Relaxed structures from a DFT study of a free-standing (110) film of 6 cation layers cut from rutile (P42/mnm) TiO2; bare

They can include metastable forms, forms that only their symmetry keeps from distorting, and reference structures, such as a clean host or a free molecule. Many lattices were held, and may come from another functional. Learned potentials proposed many of the starting structures, and made any amorphous part.

A film (24 O and 12 Ti atoms), relaxed in r2SCAN+rVV10:
36
Lattice="2.9507 0 0 0 6.4826 0 0 0 33" pbc="T T F"
O 2.939 3.243 7.019
Ti 1.465 3.243 8.077
O 1.463 1.224 8.199
O 1.463 5.262 8.2
Ti 2.939 0.002 8.543
O 2.939 3.243 9.567
O 2.939 0.002 10.331
Ti 2.939 3.245 11.382
O 1.463 1.96 11.571
O 1.463 4.527 11.571
Ti 1.464 0.004 11.74
O 2.939 0.002 12.885
O 2.939 3.243 13.57
Ti 1.466 3.243 14.737
O 1.462 1.267 14.87
O 1.463 5.219 14.869
Ti 2.941 0.001 15.03
O 2.938 3.243 16.118
O 2.938 0 16.882
Ti 2.941 3.241 17.97
O 1.463 1.976 18.13
O 1.463 4.506 18.131
Ti 1.467 6.481 18.263
O 2.94 0 19.43
O 2.94 3.24 20.114
Ti 1.465 3.235 21.26
O 1.464 1.282 21.428
O 1.465 5.198 21.429
Ti 2.94 6.478 21.618
O 2.94 3.24 22.669
O 2.94 0.001 23.433
Ti 2.94 3.242 24.457
O 1.465 2.02 24.801
O 1.465 4.464 24.8
Ti 1.465 0.001 24.923
O 2.94 0.001 25.981
